Relaxed point defects in Mg2TeSe (R3m)

Each is one defect in a periodic cell, named by the atoms that it adds and removes. Nearby atoms may have rearranged, and its site needn't be the most stable one. Unless it was free, the lattice is the bulk crystal's, which may come from another functional.

One interstitial Ne atom (Mg32NeSe16Te16), relaxed in r2SCAN+rVV10 with the lattice free:
65
Lattice="-8.75 -5.0517 -7.1649 0 -10.1034 7.1649 -17.5 -10.1034 7.1649" pbc="T T T"
Te -13.125 -10.121 -1.02
Te -8.749 -10.091 -1.048
Te -6.558 -6.304 -1.05
Mg -21.875 -15.144 0.019
Mg -17.506 -15.138 0.011
Mg -13.125 -15.133 0.011
Mg -8.744 -15.138 0.011
Mg -15.324 -11.362 0.029
Mg -10.926 -11.362 0.029
Mg -6.563 -11.353 0.019
Mg -8.735 -7.57 0.029
Mg -4.375 -7.571 0.011
Mg -2.18 -3.779 0.013
Se -21.875 -15.138 2.589
Se -17.524 -15.128 2.581
Se -13.125 -15.105 2.572
Se -8.726 -15.128 2.581
Se -6.559 -11.355 2.589
Se -15.32 -11.349 2.596
Se -10.93 -11.349 2.596
Se -8.749 -7.572 2.596
Se -4.375 -7.591 2.582
Se -2.157 -3.792 2.574
Mg -24.052 -16.405 3.334
Mg -19.698 -16.405 3.334
Mg -15.356 -16.378 3.323
Mg -10.894 -16.378 3.323
Mg -17.505 -12.606 3.333
Mg -13.125 -12.6 3.327
Mg -8.745 -12.606 3.333
Mg -10.936 -8.827 3.334
Mg -6.568 -8.836 3.333
Mg -4.375 -5.087 3.323
Ne -13.125 -17.662 4.228
Te -21.875 -20.199 6.118
Te -17.501 -20.194 6.117
Te -19.692 -16.407 6.115
Te -15.341 -16.388 6.146
Te -10.909 -16.388 6.146
Te -17.5 -12.61 6.115
Te -13.125 -12.616 6.116
Te -8.75 -12.61 6.115
Te -4.375 -12.616 6.125
Te -10.942 -8.825 6.118
Te -6.567 -8.829 6.115
Te -2.183 -8.829 6.115
Mg -19.687 -21.456 7.184
Mg -17.515 -17.673 7.194
Mg -13.125 -17.666 7.206
Mg -15.315 -13.864 7.194
Mg -10.935 -13.864 7.194
Mg -6.57 -13.883 7.177
Se -6.593 -13.895 9.739
Se -19.692 -21.459 9.754
Se -17.501 -17.675 9.761
Se -13.125 -17.667 9.768
Se -15.306 -13.874 9.761
Se -10.944 -13.874 9.761
Mg -21.875 -22.72 10.503
Mg -19.682 -18.94 10.498
Mg -15.314 -18.931 10.499
Mg -17.487 -15.149 10.492
Mg -13.125 -15.14 10.499
Mg -8.763 -15.149 10.492
Te -15.308 -18.928 13.283
